Relaxed surfaces of Zr4CO (Pnc2)

Miller indices refer to the conventional cell with roughly a = 5.8 Å, b = 5.3 Å, c = 6.5 Å. A slab's termination, or an adsorbate's site, needn't be the most stable one. Unless it was free, the lattice is the bulk crystal's, which may come from another functional.

A (100) slab (4 C, 4 O and 16 Zr atoms), relaxed in r2SCAN with the first 12 atoms held:
24
Lattice="5.2847 0 0 0 6.5104 0 0 0 25.5123" pbc="T T F"
O 0.214 0.028 6.548
O 2.428 3.284 6.548
Zr 1.388 1.636 7.213
Zr 1.254 4.891 7.213
Zr 3.933 3.248 8.123
Zr 3.995 6.504 8.123
C 2.633 1.638 9.066
C 0.009 4.893 9.066
Zr 1.296 0 10.088
Zr 1.346 3.255 10.088
Zr 3.908 1.606 11.026
Zr 4.019 4.861 11.026
O 2.639 3.243 11.956
O 0.004 6.499 11.956
Zr 1.373 1.582 12.918
Zr 1.269 4.837 12.918
Zr 4.052 0.012 13.912
Zr 3.875 3.267 13.912
C 2.648 1.582 14.832
C 5.279 4.837 14.832
Zr 1.233 3.14 15.7
Zr 1.409 6.395 15.7
Zr 3.842 1.605 16.664
Zr 4.085 4.86 16.664

A (100) slab (4 C, 4 O and 16 Zr atoms), relaxed in r2SCAN with the first 12 atoms held:
24
Lattice="5.2847 0 0 0 6.5104 0 0 0 25.5123" pbc="T T F"
Zr 3.844 1.623 6.328
Zr 4.083 4.878 6.328
Zr 1.237 3.163 7.286
Zr 1.405 6.418 7.286
C 2.65 1.602 8.158
C 5.277 4.857 8.158
Zr 4.046 0.024 9.086
Zr 3.881 3.279 9.086
Zr 1.377 1.606 10.066
Zr 1.265 4.861 10.066
O 2.642 3.25 11.026
O 0 6.505 11.026
Zr 3.942 1.634 11.993
Zr 3.985 4.89 11.993
Zr 1.326 0.021 12.859
Zr 1.316 3.276 12.859
C 2.63 1.683 13.918
C 0.012 4.939 13.918
Zr 3.996 0.039 14.862
Zr 3.931 3.294 14.862
Zr 1.389 1.679 15.76
Zr 1.254 4.934 15.76
O 0.219 0.069 16.427
O 2.424 3.324 16.427

A (100) slab with H added as an adsorbate (8 C, 1 H, 8 O and 32 Zr atoms), relaxed in r2SCAN with the first 24 atoms held:
49
Lattice="5.2847 6.5104 0 -5.2847 6.5104 0 0 0 25.5123" pbc="T T F"
O 2.428 3.284 6.548
O -5.07 6.539 6.548
O 0.214 6.539 6.548
O 2.428 9.794 6.548
Zr 1.254 4.891 7.213
Zr -3.897 8.146 7.213
Zr 1.388 8.146 7.213
Zr 1.254 11.402 7.213
Zr -1.352 3.248 8.123
Zr -1.29 6.504 8.123
Zr 3.995 6.504 8.123
Zr -1.352 9.759 8.123
C 0.009 4.893 9.066
C -2.652 8.148 9.066
C 2.633 8.148 9.066
C 0.009 11.403 9.066
Zr 1.346 3.255 10.088
Zr -3.988 6.51 10.088
Zr 1.296 6.51 10.088
Zr 1.346 9.765 10.088
Zr -1.265 4.861 11.026
Zr -1.377 8.116 11.026
Zr 3.908 8.116 11.026
Zr -1.265 11.372 11.026
O 0.004 6.502 11.96
O -2.648 9.753 11.953
O 2.638 9.751 11.96
O -0.001 13.007 11.955
Zr 1.269 4.83 12.917
Zr -3.912 8.089 12.92
Zr 1.377 8.102 12.919
Zr 1.265 11.343 12.923
Zr -1.408 3.277 13.93
Zr -1.239 6.526 13.903
Zr 4.049 6.519 13.914
Zr -1.417 9.764 13.905
C 0 4.863 14.821
C -2.643 8.08 14.84
C 2.641 8.082 14.839
C -0.018 11.331 14.833
Zr 1.245 3.149 15.679
Zr -3.88 6.383 15.69
Zr 1.216 9.63 15.69
Zr 1.399 6.386 15.774
Zr -1.183 4.874 16.668
Zr -1.449 8.085 16.675
Zr 3.856 8.134 16.654
Zr -1.235 11.419 16.65
H 2.787 6.457 17.35

A (100) slab with H added as an adsorbate (8 C, 1 H, 8 O and 32 Zr atoms), relaxed in r2SCAN with the first 24 atoms held:
49
Lattice="5.2847 6.5104 0 -5.2847 6.5104 0 0 0 25.5123" pbc="T T F"
O 2.428 3.284 6.548
O -5.07 6.539 6.548
O 0.214 6.539 6.548
O 2.428 9.794 6.548
Zr 1.254 4.891 7.213
Zr -3.897 8.146 7.213
Zr 1.388 8.146 7.213
Zr 1.254 11.402 7.213
Zr -1.352 3.248 8.123
Zr -1.29 6.504 8.123
Zr 3.995 6.504 8.123
Zr -1.352 9.759 8.123
C 0.009 4.893 9.066
C -2.652 8.148 9.066
C 2.633 8.148 9.066
C 0.009 11.403 9.066
Zr 1.346 3.255 10.088
Zr -3.988 6.51 10.088
Zr 1.296 6.51 10.088
Zr 1.346 9.765 10.088
Zr -1.265 4.861 11.026
Zr -1.377 8.116 11.026
Zr 3.908 8.116 11.026
Zr -1.265 11.372 11.026
O 0.003 6.5 11.96
O -2.648 9.756 11.964
O 2.638 9.757 11.96
O 0.003 13.009 11.961
Zr 1.267 4.849 12.92
Zr -3.924 8.104 12.909
Zr 1.367 8.103 12.928
Zr 1.271 11.353 12.922
Zr -1.397 3.257 13.906
Zr -1.241 6.512 13.912
Zr 4.053 6.529 13.915
Zr -1.403 9.785 13.913
C -0.003 4.827 14.839
C -2.631 8.098 14.771
C 2.643 8.099 14.835
C 0.001 11.372 14.847
Zr 1.235 3.12 15.733
Zr -3.889 6.435 15.742
Zr 1.404 6.392 15.7
Zr 1.246 9.676 15.707
Zr -1.483 8.12 16.64
Zr -1.202 4.877 16.658
Zr 3.773 8.116 16.682
Zr -1.208 11.348 16.665
H -3.575 8.044 17.154

A (100) slab with N added as an adsorbate (8 C, 1 N, 8 O and 32 Zr atoms), relaxed in r2SCAN with the first 24 atoms held:
49
Lattice="5.2847 6.5104 0 -5.2847 6.5104 0 0 0 25.5123" pbc="T T F"
O 2.428 3.284 6.548
O -5.07 6.539 6.548
O 0.214 6.539 6.548
O 2.428 9.794 6.548
Zr 1.254 4.891 7.213
Zr -3.897 8.146 7.213
Zr 1.388 8.146 7.213
Zr 1.254 11.402 7.213
Zr -1.352 3.248 8.123
Zr -1.29 6.504 8.123
Zr 3.995 6.504 8.123
Zr -1.352 9.759 8.123
C 0.009 4.893 9.066
C -2.652 8.148 9.066
C 2.633 8.148 9.066
C 0.009 11.403 9.066
Zr 1.346 3.255 10.088
Zr -3.988 6.51 10.088
Zr 1.296 6.51 10.088
Zr 1.346 9.765 10.088
Zr -1.265 4.861 11.026
Zr -1.377 8.116 11.026
Zr 3.908 8.116 11.026
Zr -1.265 11.372 11.026
O 0.011 6.502 11.97
O 5.273 6.501 11.965
O -2.643 9.753 11.953
O 2.641 9.753 11.976
Zr 1.284 4.837 12.926
Zr -3.919 8.104 12.922
Zr 1.375 8.114 12.918
Zr 1.278 11.359 12.92
Zr -1.383 3.261 13.903
Zr -1.245 6.517 13.895
Zr 4.05 6.49 13.863
Zr -1.393 9.769 13.893
C -0.011 4.864 14.844
C -2.642 8.101 14.82
C 2.656 8.081 14.861
C -0.022 11.338 14.87
Zr 1.296 3.194 15.672
Zr -3.903 6.416 15.685
Zr 1.254 9.676 15.685
Zr 1.39 6.446 15.839
Zr -1.251 4.923 16.658
Zr -1.478 8.016 16.672
Zr 3.91 8.084 16.691
Zr -1.176 11.306 16.804
N 2.971 6.387 17.242

A (112) slab (10 C, 10 O and 40 Zr atoms), relaxed in r2SCAN with the first 24 atoms held:
60
Lattice="7.7996 0 0 -0.638 10.1396 0 0 0 26.4851" pbc="T T F"
Zr 5.539 1.337 11.033
Zr 6.996 8.905 11.036
Zr 3.382 3.808 11.059
Zr 1.245 6.343 11.086
C 0 1.04 11.243
O 1.471 8.653 11.253
Zr 0.199 3.353 11.44
Zr 5.917 5.914 11.446
Zr 2.261 0.781 11.498
Zr 3.746 8.395 11.463
O 3.9 2.094 12.501
C 1.79 4.62 12.491
Zr 3.415 5.926 13.531
Zr 1.32 8.496 13.529
Zr 7.601 0.828 13.555
Zr 5.463 3.364 13.582
O 5.69 5.674 13.749
C 3.581 8.2 13.739
Zr 4.418 0.373 13.936
Zr 2.336 2.934 13.941
Zr 0.165 5.415 13.959
Zr 5.841 7.941 13.994
C 6.009 1.64 14.987
O -0.319 9.253 14.997
O 3.351 8.015 7.789
O 5.634 1.365 8.621
Zr 3.529 1.827 8.627
C 3.541 4.013 8.612
C 1.971 0.461 8.739
Zr 1.365 4.304 8.666
Zr 6.943 6.765 8.7
Zr 4.761 9.236 8.682
Zr 3.805 6.268 8.939
Zr 0.058 1.258 9.026
Zr 5.847 3.789 9.042
Zr 1.721 8.584 8.967
O 7.453 5.07 10.01
C 5.375 7.583 9.995
Zr 3.366 7.985 16.031
Zr 1.9 0.409 16.066
Zr -0.181 2.936 16.098
Zr 5.51 5.514 16.052
C -0.033 5.194 16.238
O 2.082 2.694 16.274
Zr 4.399 2.406 16.44
Zr 0.181 7.531 16.425
Zr 5.899 10.106 16.427
Zr 2.27 4.958 16.547
O 3.881 6.313 17.502
C 1.778 8.808 17.471
Zr -0.276 5.156 18.44
Zr 5.434 7.706 18.398
Zr 3.405 10.132 18.437
Zr 2.057 2.487 18.511
C 4.303 2.28 18.833
Zr 4.471 4.53 18.816
Zr 2.332 7.177 18.816
Zr 0.19 9.638 18.79
Zr 6.419 1.943 18.941
O 5.728 9.907 18.854

A (110) slab (12 C, 12 O and 48 Zr atoms), relaxed in r2SCAN:
72
Lattice="7.7996 0 0 0 13.0208 0 0 0 26.6602" pbc="T T F"
O 1.913 6.473 7.809
Zr 7.667 6.42 7.933
Zr 7.412 12.934 7.884
Zr 7.59 9.823 7.976
Zr 7.663 3.018 8.184
Zr 2.32 4.875 9.087
Zr 2.227 11.357 9.106
Zr 2.318 1.662 9.226
Zr 2.248 8.124 9.169
C 7.709 8.084 9.326
O 3.929 3.273 9.421
C 0.042 4.894 9.427
O 3.871 9.745 9.399
C 7.791 11.414 9.446
Zr 5.485 11.387 9.731
Zr 5.428 1.636 9.821
Zr 5.536 4.807 9.805
Zr 5.471 8.207 9.83
Zr 0.135 0.079 10.938
Zr 0.137 6.536 11.042
Zr 0.19 9.746 11.034
Zr 0.212 3.305 11.16
O 5.65 0.002 11.377
C 1.779 1.67 11.389
O 5.69 6.507 11.379
C 1.812 8.125 11.447
Zr 3.382 0.021 11.7
Zr 3.394 3.284 11.734
Zr 3.413 6.5 11.675
Zr 3.362 9.77 11.668
Zr 5.823 11.372 12.891
Zr 5.9 1.627 13.033
Zr 5.849 4.9 12.989
Zr 5.889 8.131 13.046
O 7.48 9.777 13.282
C 3.569 11.428 13.302
O 7.481 3.266 13.379
C 3.593 4.918 13.358
Zr 1.273 1.62 13.614
Zr 1.261 8.138 13.627
Zr 1.313 11.41 13.672
Zr 1.338 4.861 13.769
Zr 3.768 9.795 14.926
Zr 3.799 3.259 14.992
Zr 3.78 6.532 14.96
Zr 3.749 13.011 14.985
C 5.35 1.615 15.213
O 1.511 6.513 15.284
C 5.382 8.181 15.271
O 1.471 13.018 15.281
Zr 6.95 9.816 15.5
Zr 7.024 0.026 15.618
Zr 6.971 3.236 15.626
Zr 7.027 6.589 15.722
Zr 1.691 1.697 16.83
Zr 1.733 8.146 16.839
Zr 1.677 4.876 16.93
Zr 1.625 11.317 16.856
C 7.17 4.904 17.214
O 3.232 9.783 17.239
C 7.119 11.404 17.233
C 7.252 1.574 17.334
O 3.291 3.234 17.261
Zr 4.844 8.173 17.434
Zr 4.913 1.613 17.491
Zr 4.934 4.847 17.554
Zr 4.842 11.386 17.573
Zr 7.298 9.528 18.476
Zr 7.371 3.313 18.684
Zr 7.294 12.93 18.728
Zr 7.549 6.424 18.777
O 5.249 12.984 18.851

A (011) slab (6 C, 6 O and 24 Zr atoms), relaxed in r2SCAN with the first 12 atoms held:
36
Lattice="5.7363 0 0 0 8.3853 0 0 0 26.2996" pbc="T T F"
O 2.868 0.004 11.603
O 2.868 4.197 11.603
Zr 1.908 2.078 11.657
Zr 3.828 6.271 11.657
C 0 1.258 12.621
Zr 4.767 3.376 12.606
C 0 5.45 12.621
Zr 0.969 7.569 12.606
Zr 3.828 0.483 13.622
Zr 1.908 4.676 13.622
Zr 0.969 1.679 14.696
Zr 4.767 5.872 14.696
O 2.692 3.103 7.621
O 3.044 7.295 7.621
Zr 3.732 1.104 7.691
Zr 2.004 5.297 7.691
C 5.707 0.366 8.444
C 0.029 4.559 8.444
Zr 0.9 2.496 8.58
Zr 4.836 6.689 8.58
Zr 3.842 3.809 9.48
Zr 1.894 8.002 9.48
Zr 4.745 0.832 10.611
Zr 0.991 5.025 10.611
O 2.869 0.843 15.695
O 2.867 5.035 15.695
Zr 3.843 2.95 15.763
Zr 1.893 7.143 15.763
Zr 4.787 0.072 16.724
Zr 0.95 4.264 16.724
C 0.043 2.141 16.751
C 5.693 6.334 16.751
Zr 1.906 1.296 17.623
Zr 3.83 5.489 17.623
Zr 4.849 2.581 18.611
Zr 0.888 6.773 18.611

A (112) slab (10 C, 10 O and 40 Zr atoms), relaxed in r2SCAN with the first 14 atoms held:
60
Lattice="7.7996 0 0 -0.638 10.1396 0 0 0 27.4678" pbc="T T F"
O -0.319 5.073 12.491
C 5.371 7.6 12.481
Zr 5.539 1.337 13.519
Zr 3.382 3.808 13.545
Zr 6.996 8.905 13.521
Zr 1.245 6.343 13.572
C 0 1.04 13.729
O 1.471 8.653 13.739
Zr 0.199 3.353 13.925
Zr 5.917 5.914 13.931
Zr 3.746 8.395 13.949
Zr 2.261 0.781 13.984
O 3.9 2.094 14.987
C 1.79 4.62 14.977
O 7.49 0.937 7.859
Zr 7.077 4.747 8.605
C 7.132 6.881 8.622
Zr 4.932 7.177 8.641
Zr 1.26 2.051 8.652
O 1.442 4.374 8.658
Zr 2.734 9.745 8.704
Zr -0.442 9.235 8.901
Zr 5.881 1.543 8.965
Zr 3.694 4.221 9.037
Zr 1.625 6.717 9.043
C 1.78 0.396 9.978
O 3.232 8.036 9.996
Zr 1.297 4.296 11.032
Zr 6.969 6.796 11.048
Zr 4.858 9.297 11.034
Zr 3.411 1.733 11.051
O 5.68 1.493 11.242
C 3.592 4.028 11.23
Zr 5.863 3.773 11.408
Zr 3.763 6.339 11.434
Zr 0.166 1.236 11.465
Zr 1.673 8.854 11.462
Zr 7.612 0.839 16.006
Zr 5.487 3.39 16.039
Zr 1.315 8.49 16.035
Zr 3.396 5.932 16.072
O 5.67 5.68 16.251
C 3.566 8.197 16.259
Zr 4.394 0.384 16.425
Zr 2.322 2.96 16.428
Zr 0.194 5.386 16.441
Zr 5.859 7.944 16.474
C 6.011 1.659 17.447
O -0.348 9.322 17.5
Zr -0.16 2.989 18.434
Zr 1.879 0.477 18.497
Zr 5.609 5.416 18.483
Zr 3.528 8.084 18.527
Zr 6.55 0.075 18.801
Zr 4.402 2.519 18.76
O 2.167 2.805 18.846
Zr 2.185 4.966 18.926
C 0.045 5.27 18.867
Zr 0.084 7.543 18.875
C 1.739 8.727 19.399

A (111) slab (8 C, 8 O and 32 Zr atoms), relaxed in r2SCAN with the first 20 atoms held:
48
Lattice="7.7996 0 0 3.5808 7.5824 0 0 0 27.8397" pbc="T T F"
C 7.8 1.391 11.413
C 9.59 5.182 11.413
Zr 2.261 1.23 11.739
Zr 3.415 6.757 11.965
O 3.9 2.8 12.254
O 5.69 6.591 12.254
Zr 7.965 6.416 12.537
Zr 5.463 4.355 12.856
Zr 2.336 4.068 13.337
Zr 7.601 1.951 13.665
Zr 4.418 1.647 14.174
Zr 5.539 7.192 14.454
C 6.009 3.19 14.75
C 7.8 6.981 14.75
Zr 10.06 6.821 15.076
Zr 7.634 4.765 15.302
O 8.119 0.807 15.591
O 9.909 4.598 15.591
Zr 4.384 4.423 15.874
Zr 1.883 2.362 16.193
Zr 9.172 3.679 7.919
Zr 3.882 5.617 7.854
C 3.563 3.33 7.958
Zr 5.817 3.252 8.486
C 5.325 7.327 8.499
Zr 3.436 1.216 8.616
O 5.589 1.006 8.883
O 7.479 4.728 8.966
Zr 7.841 0.922 9.179
Zr 9.069 6.309 9.536
Zr 5.995 5.964 10.047
Zr 3.363 3.929 10.344
Zr 8 3.612 10.884
Zr 5.479 1.599 11.129
Zr 6.579 2.111 16.668
Zr 7.593 7.551 16.955
Zr 4.4 7.213 17.475
Zr 9.695 5.136 17.878
C 2.422 1.186 18.089
C 4.213 4.952 18.116
Zr 6.487 4.812 18.448
Zr 4.08 2.725 18.63
O 8.073 6.412 18.898
O 6.388 2.612 18.958
Zr 8.631 2.324 19.118
Zr 6.082 0.396 19.226
Zr 2.955 0.05 19.842
Zr 3.963 5.729 20.095

A (211) slab (10 C, 10 O and 40 Zr atoms), relaxed in r2SCAN with the first 20 atoms held:
60
Lattice="8.3853 0 0 1.7241 10.0123 0 0 0 26.4048" pbc="T T F"
Zr 2.541 9.743 11.236
Zr 4.238 6.919 11.627
Zr 7.133 5.603 11.853
Zr 0.483 2.75 12.202
Zr 3.376 1.381 12.389
O 0.866 5.009 12.609
O 5.059 5.009 12.609
Zr 6.734 8.632 12.825
Zr 1.345 7.213 12.978
C 1.258 0.837 13.192
C 5.45 0.837 13.192
Zr 2.94 4.503 13.427
Zr 5.872 3.094 13.587
Zr 7.569 0.27 13.978
Zr 3.802 8.966 14.203
Zr 5.538 6.113 14.552
Zr 8.431 4.743 14.74
O 1.728 8.372 14.96
O 5.921 8.372 14.96
Zr 1.679 1.983 15.176
Zr 8.955 6.147 7.667
Zr 3.268 4.599 7.883
O 9.474 8.283 7.956
Zr 5.038 2.063 8.232
O 4.954 8.029 8.247
C 1.162 4.118 8.407
C 5.455 4.15 8.431
Zr 7.739 0.332 8.519
Zr 2.97 7.744 8.811
Zr 5.99 6.332 8.909
Zr 7.525 3.533 9.251
Zr 2.045 2.279 9.446
Zr 5.534 9.357 9.783
Zr 8.484 8.031 10.109
O 4.161 1.646 10.218
O 8.348 1.642 10.227
Zr 1.657 5.279 10.474
Zr 4.606 3.879 10.673
C 6.332 7.522 10.809
C 2.163 7.477 10.897
Zr 6.241 1.156 11.076
Zr 4.692 0.549 15.293
C 2.109 4.213 15.525
C 6.307 4.154 15.581
Zr 8.029 7.838 15.708
Zr 2.52 6.424 15.942
Zr 4.215 3.644 16.362
Zr 7.139 2.325 16.58
Zr 2.143 9.499 16.934
Zr 5.13 8.152 17.08
O 5.13 1.688 17.277
O 0.993 1.686 17.378
Zr 6.731 5.445 17.442
Zr 1.361 3.959 17.591
Zr 3.069 1.221 17.795
C 3.054 7.635 17.913
C 7.196 7.556 17.93
Zr 7.578 9.692 18.119
Zr 9.319 7.089 18.543
Zr 3.678 5.736 18.721

A (122) slab (12 C, 12 O and 48 Zr atoms), relaxed in r2SCAN with the first 28 atoms held:
72
Lattice="8.3853 0 0 -3.3306 12.1842 0 0 0 26.6266" pbc="T T F"
Zr 3.376 1.252 11.363
Zr 4.676 4.286 11.356
Zr 5.872 7.357 11.4
Zr -1.253 10.407 11.438
C 1.258 0.344 11.703
C 5.45 0.344 11.703
O 0.866 9.485 11.711
O 5.059 9.485 11.711
Zr 0.483 2.477 12.003
Zr 4.238 11.61 12.016
Zr 1.679 5.531 12.053
Zr 2.94 8.599 12.085
Zr 5.872 1.956 13.331
Zr 0.045 8.035 13.295
Zr 1.345 11.069 13.288
Zr -1.253 5.006 13.37
O 0.866 4.084 13.643
O 5.059 4.084 13.643
C 2.12 7.127 13.635
C 6.312 7.127 13.635
Zr 4.238 6.209 13.948
Zr 5.538 9.26 13.935
Zr 1.679 0.13 13.984
Zr 2.94 3.197 14.017
Zr 0.045 2.634 15.227
Zr 1.345 5.667 15.22
Zr 2.541 8.739 15.263
Zr 3.802 11.789 15.302
Zr 1.945 9.023 7.692
C 1.162 11.158 7.703
Zr 3.352 11.88 7.738
O -0.29 8.317 7.871
O 3.88 8.051 8.017
Zr 3.871 1.046 8.223
Zr -0.856 10.312 8.183
C -2.937 11.143 8.233
Zr 6.176 7.316 8.289
Zr 5.079 4.123 8.36
Zr 4.534 9.567 9.445
Zr 0.83 0.706 9.493
Zr 2.102 3.636 9.542
Zr 3.32 6.579 9.481
C 1.211 5.731 9.71
C 5.451 5.744 9.726
O 4.187 2.709 9.788
O 0.036 2.754 9.794
Zr 0.451 7.867 10.015
Zr 6.282 1.793 10.124
Zr -0.784 4.807 10.056
Zr 1.64 10.939 10.121
C 2.14 1.727 15.625
C 6.257 1.754 15.559
O 1.723 10.849 15.574
O -2.493 10.873 15.563
Zr 4.23 0.78 15.947
Zr 5.495 3.908 15.946
Zr -1.641 6.976 15.864
Zr -0.39 9.993 15.904
Zr 1.256 0.295 17.055
Zr 2.517 3.331 17.081
Zr 3.828 6.4 17.239
Zr 5.076 9.394 17.151
O 6.001 5.511 17.48
C 3.028 8.432 17.538
C -1.173 8.558 17.506
Zr -0.319 4.702 17.624
O 1.836 5.438 17.594
Zr 6.726 1.608 17.651
Zr 2.245 10.532 17.724
Zr 0.942 7.576 17.769
Zr -0.634 10.171 18.837
Zr -1.908 7.106 18.862

A (100) slab (8 C, 8 O and 32 Zr atoms), relaxed in r2SCAN with the first 20 atoms held:
48
Lattice="6.5104 0 0 0 10.5695 0 0 0 26.4726" pbc="T T F"
Zr 3.255 3.939 11.338
Zr 0 3.988 11.338
Zr 3.255 9.224 11.338
Zr 0 9.273 11.338
Zr 4.861 1.265 12.276
Zr 1.606 1.377 12.276
Zr 4.861 6.55 12.276
Zr 1.606 6.662 12.276
O 6.505 0 13.236
O 3.25 2.642 13.236
O 6.505 5.285 13.236
O 3.25 7.927 13.236
Zr 1.606 3.908 14.197
Zr 4.861 4.019 14.197
Zr 1.606 9.192 14.197
Zr 4.861 9.304 14.197
Zr 0 1.296 15.135
Zr 3.255 1.346 15.135
Zr 0 6.581 15.135
Zr 3.255 6.631 15.135
O 3.261 8.172 7.765
O 0.006 10.324 7.765
Zr 1.617 9.173 8.459
Zr 4.872 9.323 8.459
Zr 1.645 3.88 8.567
Zr 4.901 4.047 8.567
Zr 6.485 1.313 9.27
Zr 3.23 6.614 9.27
Zr 3.222 1.317 9.552
Zr 6.477 6.61 9.552
C 4.944 0.004 10.322
C 1.689 7.923 10.322
C 1.574 2.646 10.385
C 4.829 5.281 10.385
C 4.892 0.011 16.11
C 1.622 2.641 16.142
C 4.878 5.286 16.142
C 1.637 7.916 16.11
Zr 6.429 9.17 16.975
Zr 3.173 9.327 16.975
Zr 3.223 3.957 17.095
Zr 6.479 3.97 17.095
Zr 4.824 1.241 17.969
Zr 1.655 1.417 17.962
Zr 4.91 6.51 17.962
Zr 1.569 6.686 17.969
O 3.273 2.441 18.656
O 0.018 5.486 18.656

A (100) slab (8 C, 8 O and 32 Zr atoms), relaxed in r2SCAN:
48
Lattice="5.2847 0 0 0 13.0208 0 0 0 26.4726" pbc="T T F"
O 2.467 3.272 7.845
O 0.266 6.508 7.786
Zr 1.431 1.628 8.532
Zr 1.278 4.869 8.504
Zr 1.376 8.113 8.502
Zr 1.204 11.423 8.542
Zr 3.986 3.195 9.346
Zr 3.996 6.5 9.312
Zr 4.038 9.704 9.546
Zr 3.895 12.955 9.536
C 0.002 4.91 10.324
C 2.653 8.083 10.347
C 2.629 1.697 10.368
C 0.028 11.386 10.387
Zr 1.278 0.025 11.325
Zr 1.412 9.778 11.317
Zr 1.305 3.273 11.388
Zr 1.288 6.526 11.357
Zr 3.929 1.614 12.281
Zr 3.993 4.86 12.255
Zr 3.917 8.123 12.269
Zr 4.022 11.38 12.294
O 2.629 3.251 13.221
O 5.282 6.505 13.204
O 2.656 9.761 13.251
O 0.002 13.015 13.268
Zr 1.368 1.613 14.203
Zr 1.263 4.869 14.179
Zr 1.356 8.125 14.192
Zr 1.292 11.371 14.218
Zr 3.997 0.016 15.115
Zr 4.007 6.536 15.148
Zr 3.98 9.783 15.085
Zr 3.872 3.268 15.156
C 2.632 1.573 16.126
C 5.257 4.875 16.086
C 2.656 8.207 16.104
C 5.282 11.42 16.149
Zr 1.247 3.194 16.927
Zr 1.39 6.445 16.936
Zr 1.299 9.705 17.127
Zr 1.288 13.011 17.161
Zr 4.081 4.912 17.931
Zr 3.853 8.138 17.94
Zr 3.909 1.603 17.97
Zr 4.007 11.379 17.969
O 2.818 9.782 18.628
O 5.019 13.018 18.686

A (212) slab (12 C, 12 O and 48 Zr atoms), relaxed in r2SCAN with the first 28 atoms held:
72
Lattice="8.677 0 0 3.7922 11.4122 0 0 0 26.8005" pbc="T T F"
O 1.9 0.81 11.328
C 11.242 9.373 11.32
Zr 8.733 2.216 11.528
Zr 6.291 7.818 11.486
Zr 6.876 4.734 12.137
Zr 4.433 10.486 12.156
C 5.008 6.114 12.317
O 8.135 8.964 12.325
Zr 5.594 1.784 12.506
Zr 3.152 7.444 12.488
Zr 10.003 9.997 13.141
Zr 3.768 4.395 13.183
C 7.45 2.855 13.313
O 1.9 5.705 13.321
Zr 2.499 1.301 13.479
Zr 8.733 7.11 13.521
Zr 9.318 3.968 14.149
Zr 6.876 9.628 14.13
O 4.343 2.446 14.318
C 5.008 11.008 14.31
Zr 8.036 0.926 14.481
Zr 5.594 6.678 14.499
Zr 6.211 3.48 15.134
Zr 3.768 9.289 15.176
C 7.45 7.749 15.306
O 10.577 10.599 15.314
Zr 4.941 0.592 15.514
Zr 2.499 6.195 15.472
Zr 10.1 9.519 7.707
Zr 3.893 3.904 7.762
Zr 4.309 0.7 8.288
Zr 10.477 6.407 8.266
C 8.71 7.839 8.273
O 11.928 10.47 8.451
Zr 9.495 3.461 8.647
Zr 6.99 9.079 8.634
Zr 1.121 0.266 9.196
Zr 7.559 6.036 9.204
O 5.701 7.468 9.342
C 2.6 4.489 9.383
Zr 6.205 2.946 9.547
Zr 3.802 8.729 9.567
Zr 4.48 5.644 10.134
Zr 10.634 11.265 10.162
C 4.983 1.211 10.316
O 8.135 4.105 10.286
Zr 3.146 2.545 10.538
Zr 9.393 8.284 10.543
Zr 9.969 5.143 11.166
Zr 7.516 10.882 11.155
Zr 3.091 3.1 16.104
Zr 9.344 8.856 16.102
C 9.882 4.499 16.335
O 4.443 7.358 16.319
Zr 1.775 0.1 16.435
Zr 8.033 5.837 16.541
Zr 8.611 2.805 17.183
Zr 6.338 8.372 17.168
C 3.595 1.19 17.318
O 6.769 4.003 17.32
Zr 4.997 5.459 17.394
Zr 11.229 11.201 17.492
Zr 5.397 2.308 17.987
Zr 3.193 8.109 18.006
O 0.562 0.914 18.158
Zr 1.927 4.839 18.45
C 10.051 9.422 18.374
Zr 8.177 10.707 18.438
C 3.48 6.17 18.769
Zr 2.304 1.673 18.963
Zr 8.849 7.754 19.017
O 7.212 8.896 19.061

A (121) slab (10 C, 10 O and 40 Zr atoms), relaxed in r2SCAN with the first 22 atoms held:
60
Lattice="8.677 0 0 -1.0926 10.1007 0 0 0 26.0585" pbc="T T F"
Zr 4.433 6.374 11.084
Zr 2.499 0.953 11.217
O 5.692 8.264 11.445
Zr 1.326 5.397 11.589
Zr 8.036 0.058 11.803
C 7.45 2.304 12.004
Zr 6.876 4.514 12.168
Zr 3.849 9.278 12.438
O 4.343 1.379 12.571
Zr 3.768 3.622 12.81
Zr 0.709 8.351 12.971
C 5.008 5.52 13.13
Zr 0.641 2.706 13.336
Zr 6.291 7.386 13.469
O 1.9 4.596 13.697
Zr 6.211 1.729 13.841
Zr 3.152 6.491 14.055
C 2.565 8.737 14.256
Zr 3.084 0.847 14.42
Zr 0.056 5.61 14.69
O -0.542 7.812 14.823
Zr 7.561 10.055 15.062
Zr 6.856 1.985 7.705
C 7.397 0.015 7.876
Zr 3.723 6.692 8.08
O 3.308 8.805 8.29
Zr 3.802 0.774 8.379
C 4.912 2.759 8.522
Zr 0.716 5.561 8.587
Zr -0.442 10.081 8.859
Zr 6.176 4.552 9.055
O 1.917 1.798 9.175
Zr 5.134 9.162 9.384
Zr 3.095 3.665 9.468
C 2.559 5.957 9.706
Zr 1.92 8.199 9.963
Zr 0.026 2.875 10.161
O 8.092 5.093 10.291
Zr 7.566 7.287 10.582
Zr 5.585 1.923 10.727
C 0.1 9.181 10.864
Zr 5.66 4.71 15.158
C 1.22 1.898 15.392
Zr 4.371 9.151 15.576
Zr 2.532 3.754 15.795
O 6.79 0.919 15.902
Zr 1.356 8.173 16.112
Zr 8.029 2.788 16.325
C 7.52 5.052 16.598
Zr 6.889 7.299 16.656
Zr 4.953 1.945 16.753
O 4.408 4.102 17.024
Zr 3.882 6.287 17.221
Zr 1.808 1.063 17.3
Zr 0.7 5.591 17.707
C 5.065 8.18 17.726
Zr 7.221 0.022 17.888
Zr 6.241 4.353 18.137
O 2.159 7.184 18.089
Zr 3.239 9.04 18.392
